Relaxed crystal structures

GdIn13Se21 (P3), relaxed in r2SCAN+rVV10:
{"group": "P3", "cell": {"a": 10.547, "c": 9.588}, "sites": [["Gd", "1a", 0, 0, 0.175], ["In", "3d", 0.2724, 0.8562, 0.2004], ["In", "3d", 0.7238, 0.1412, 0.2032], ["In", "3d", 0.7431, 0.9457, 0.7933], ["In", "3d", 0.4814, 0.1072, 0.8032], ["In", "1b", "1/3", "2/3", 0.8184], ["Se", "3d", 0.2625, 0.0599, 1.0089], ["Se", "3d", 0.5455, 0.8961, -0.0033], ["Se", "1c", "2/3", "1/3", -0.0157], ["Se", "3d", 0.7659, 0.9536, 0.3508], ["Se", "3d", 0.4823, 0.0918, 0.3294], ["Se", "1b", "1/3", "2/3", 0.3207], ["Se", "1a", 0, 0, 0.6951], ["Se", "3d", 0.3012, 0.8642, 0.6682], ["Se", "3d", 0.712, 0.1422, 0.6554]]}

GdIn13Se21 (P1), relaxed in r2SCAN+rVV10:
{"group": "P1", "cell": {"a": 10.588, "b": 10.668, "c": 9.627, "alpha": 89.45, "beta": 90.53, "gamma": 120.87}, "sites": [["Gd", "1a", 0.0019, 0.9914, 0.1783], ["In", "1a", 0.2747, 0.8542, 0.2086], ["In", "1a", 0.139, 0.4353, 0.2088], ["In", "1a", 0.5731, 0.718, 0.1976], ["In", "1a", 0.7007, 0.1351, 0.196], ["In", "1a", 0.8568, 0.582, 0.2235], ["In", "1a", 0.4298, 0.2926, 0.2013], ["In", "1a", 0.7589, 0.9631, 0.7956], ["In", "1a", 0.0472, 0.8169, 0.8036], ["In", "1a", 0.1879, 0.2489, 0.7941], ["In", "1a", 0.4829, 0.1068, 0.7944], ["In", "1a", 0.9065, 0.3785, 0.8128], ["In", "1a", 0.6124, 0.5245, 0.7994], ["In", "1a", 0.3329, 0.6735, 0.8065], ["Se", "1a", 0.2406, 0.0066, 0.0029], ["Se", "1a", 0.9619, 0.1736, -0.0176], ["Se", "1a", 0.8201, 0.7234, 0.0102], ["Se", "1a", 0.5408, 0.8745, -0.0028], ["Se", "1a", 0.1125, 0.5874, 0.0028], ["Se", "1a", 0.3982, 0.4423, -0.0054], ["Se", "1a", 0.6672, 0.2895, 0.9952], ["Se", "1a", 0.7611, 0.9593, 0.333], ["Se", "1a", 0.0511, 0.8086, 0.3619], ["Se", "1a", 0.1902, 0.2473, 0.3312], ["Se", "1a", 0.4702, 0.0997, 0.335], ["Se", "1a", 0.8939, 0.3781, 0.3318], ["Se", "1a", 0.6129, 0.5291, 0.3434], ["Se", "1a", 0.3384, 0.675, 0.3364], ["Se", "1a", -0.0027, -0.0005, 0.6654], ["Se", "1a", 0.2883, 0.8618, 0.6705], ["Se", "1a", 0.1434, 0.4377, 0.6613], ["Se", "1a", 0.5696, 0.7149, 0.6672], ["Se", "1a", 0.7177, 0.1498, 0.6548], ["Se", "1a", 0.8558, 0.569, 0.6789], ["Se", "1a", 0.4229, 0.284, 0.6593]]}

In13CmSe21 (P1), relaxed in r2SCAN+rVV10:
{"group": "P1", "cell": {"a": 10.603, "b": 10.674, "c": 9.625, "alpha": 89.53, "beta": 90.52, "gamma": 120.93}, "sites": [["Cm", "1a", 0.0018, 0.9921, 0.1805], ["In", "1a", 0.2732, 0.8518, 0.2071], ["In", "1a", 0.1384, 0.4337, 0.2056], ["In", "1a", 0.5727, 0.717, 0.1978], ["In", "1a", 0.6991, 0.1341, 0.1954], ["In", "1a", 0.8553, 0.5803, 0.2241], ["In", "1a", 0.4291, 0.2926, 0.2035], ["In", "1a", 0.7583, 0.9633, 0.795], ["In", "1a", 0.048, 0.8164, 0.8035], ["In", "1a", 0.1886, 0.2502, 0.7948], ["In", "1a", 0.4826, 0.107, 0.7952], ["In", "1a", 0.9064, 0.3784, 0.8128], ["In", "1a", 0.6136, 0.525, 0.8015], ["In", "1a", 0.3332, 0.6745, 0.8054], ["Se", "1a", 0.2416, 0.0066, 0.002], ["Se", "1a", 0.9639, 0.1785, 0.9831], ["Se", "1a", 0.8192, 0.7214, 0.0104], ["Se", "1a", 0.5437, 0.8761, 0.9972], ["Se", "1a", 0.1151, 0.5911, 0.0023], ["Se", "1a", 0.3982, 0.4425, 0.9966], ["Se", "1a", 0.6682, 0.2907, 0.9952], ["Se", "1a", 0.7586, 0.9588, 0.335], ["Se", "1a", 0.0513, 0.8062, 0.3628], ["Se", "1a", 0.1915, 0.2497, 0.3348], ["Se", "1a", 0.4688, 0.0985, 0.3341], ["Se", "1a", 0.8943, 0.3773, 0.3304], ["Se", "1a", 0.6132, 0.5292, 0.345], ["Se", "1a", 0.3379, 0.6737, 0.3352], ["Se", "1a", 0.9971, 0.9996, 0.6674], ["Se", "1a", 0.2889, 0.8624, 0.6692], ["Se", "1a", 0.1432, 0.4378, 0.6614], ["Se", "1a", 0.5692, 0.7137, 0.6678], ["Se", "1a", 0.7169, 0.1495, 0.6548], ["Se", "1a", 0.8559, 0.5687, 0.6787], ["Se", "1a", 0.4234, 0.2848, 0.6607]]}

GdFeIn12Se21 (P1), relaxed in r2SCAN+rVV10:
{"group": "P1", "cell": {"a": 10.488, "b": 10.638, "c": 9.593, "alpha": 89.36, "beta": 90.3, "gamma": 120.54}, "sites": [["Gd", "1a", 0.0086, 0.9953, 0.1778], ["Fe", "1a", 0.2782, 0.8721, 0.223], ["In", "1a", 0.1383, 0.4377, 0.2141], ["In", "1a", 0.5721, 0.723, 0.2103], ["In", "1a", 0.7023, 0.1319, 0.1953], ["In", "1a", 0.8707, 0.5853, 0.2095], ["In", "1a", 0.4424, 0.2948, 0.191], ["In", "1a", 0.7585, 0.9588, 0.7984], ["In", "1a", 0.0449, 0.8127, 0.8093], ["In", "1a", 0.1893, 0.2498, 0.792], ["In", "1a", 0.4776, 0.1034, 0.8003], ["In", "1a", 0.9101, 0.3806, 0.8092], ["In", "1a", 0.608, 0.5224, 0.7889], ["In", "1a", 0.3338, 0.6704, 0.8088], ["Se", "1a", 0.245, 0.9936, 0.0151], ["Se", "1a", 0.9566, 0.1703, 0.9847], ["Se", "1a", 0.8223, 0.7294, 0.0069], ["Se", "1a", 0.5407, 0.8701, 0.9987], ["Se", "1a", 0.0979, 0.5766, 0.002], ["Se", "1a", 0.3941, 0.442, 0.9858], ["Se", "1a", 0.6562, 0.2877, 0.0021], ["Se", "1a", 0.7665, 0.9611, 0.34], ["Se", "1a", 0.0621, 0.8102, 0.3578], ["Se", "1a", 0.2008, 0.253, 0.3264], ["Se", "1a", 0.4643, 0.0904, 0.3371], ["Se", "1a", 0.8887, 0.3751, 0.3361], ["Se", "1a", 0.6212, 0.531, 0.3357], ["Se", "1a", 0.3298, 0.6894, 0.3279], ["Se", "1a", 0.0007, 0.9995, 0.6678], ["Se", "1a", 0.2869, 0.8594, 0.674], ["Se", "1a", 0.1474, 0.4397, 0.6563], ["Se", "1a", 0.5701, 0.7177, 0.6595], ["Se", "1a", 0.7168, 0.1499, 0.6618], ["Se", "1a", 0.8562, 0.5692, 0.675], ["Se", "1a", 0.4228, 0.2791, 0.6536]]}

GdIn13TeSe20 (P1), relaxed in r2SCAN+rVV10:
{"group": "P1", "cell": {"a": 10.616, "b": 10.722, "c": 9.713, "alpha": 88.82, "beta": 90.87, "gamma": 120.81}, "sites": [["Gd", "1a", 0.014, 0.9972, 0.1676], ["In", "1a", 0.281, 0.866, 0.2286], ["In", "1a", 0.1335, 0.4326, 0.2036], ["In", "1a", 0.567, 0.7163, 0.2001], ["In", "1a", 0.7025, 0.1489, 0.2083], ["In", "1a", 0.8618, 0.592, 0.2263], ["In", "1a", 0.4345, 0.2926, 0.1903], ["In", "1a", 0.7572, 0.959, 0.8009], ["In", "1a", 0.0456, 0.8106, 0.8099], ["In", "1a", 0.1879, 0.251, 0.7957], ["In", "1a", 0.4819, 0.1049, 0.802], ["In", "1a", 0.9109, 0.3806, 0.8145], ["In", "1a", 0.61, 0.5231, 0.7933], ["In", "1a", 0.3347, 0.6708, 0.8083], ["Se", "1a", 0.2508, 0.0057, 0.0103], ["Se", "1a", 0.9631, 0.1766, 0.983], ["Se", "1a", 0.8289, 0.7272, 0.0085], ["Se", "1a", 0.5393, 0.8672, 0.9951], ["Se", "1a", 0.1082, 0.5827, -0.0023], ["Se", "1a", 0.4014, 0.4462, 0.9886], ["Se", "1a", 0.6635, 0.2877, 1.0009], ["Te", "1a", 0.7664, 0.9624, 0.3525], ["Se", "1a", 0.0501, 0.8166, 0.3668], ["Se", "1a", 0.1961, 0.2513, 0.3219], ["Se", "1a", 0.4726, 0.1092, 0.3473], ["Se", "1a", 0.8992, 0.3895, 0.3359], ["Se", "1a", 0.6111, 0.5265, 0.3363], ["Se", "1a", 0.3309, 0.6705, 0.334], ["Se", "1a", 0.9981, 0.9982, 0.6763], ["Se", "1a", 0.287, 0.8615, 0.6781], ["Se", "1a", 0.1454, 0.439, 0.6601], ["Se", "1a", 0.5705, 0.7164, 0.6646], ["Se", "1a", 0.7177, 0.1509, 0.6655], ["Se", "1a", 0.8539, 0.567, 0.6803], ["Se", "1a", 0.4204, 0.2796, 0.6632]]}

GdIn13Se21 (P3), relaxed in r2SCAN+rVV10:
{"group": "P3", "cell": {"a": 10.74, "c": 9.703}, "sites": [["Gd", "1a", 0, 0, 0.1629], ["In", "3d", 0.2867, 0.8565, 0.1686], ["In", "3d", 0.7094, 0.1405, 0.1678], ["In", "3d", 0.2387, 0.0477, 0.7333], ["In", "3d", 0.524, 0.9049, 0.7381], ["In", "1c", "2/3", "1/3", 0.7395], ["Se", "3d", 0.2479, 0.0503, 0.9937], ["Se", "3d", 0.5244, 0.9031, -0.0002], ["Se", "1c", "2/3", "1/3", 0.0007], ["Se", "3d", 0.7504, 0.9501, 0.31], ["Se", "3d", 0.4726, 0.0967, 0.3042], ["Se", "1b", "1/3", "2/3", 0.3056], ["Se", "1a", 0, 0, 0.6117], ["Se", "3d", 0.2863, 0.8561, 0.6141], ["Se", "3d", 0.7127, 0.1429, 0.6143]]}

GdIn13Se21 (R3), relaxed in r2SCAN+rVV10:
{"group": "R3", "cell": {"a": 10.733, "c": 29.294}, "sites": [["Gd", "3a", 0, 0, 0.0541], ["In", "9b", 0.2868, 0.8566, 0.0561], ["In", "9b", 0.7094, 0.1404, 0.0556], ["In", "9b", 0.238, 0.0476, 0.9119], ["In", "9b", 0.5239, 0.9058, 0.9133], ["In", "3a", 0, 0, 0.58], ["Se", "9b", 0.2477, 0.0502, 0.9981], ["Se", "9b", 0.5242, 0.9033, -0.0001], ["Se", "3a", 0, 0, 0.6666], ["Se", "9b", 0.7503, 0.9501, 0.1028], ["Se", "9b", 0.4729, 0.0971, 0.1009], ["Se", "3a", 0, 0, 0.4347], ["Se", "9b", 0.7608, 0.9521, 0.8719], ["Se", "9b", 0.4774, 0.0959, 0.8721], ["Se", "3a", 0, 0, 0.2063]]}
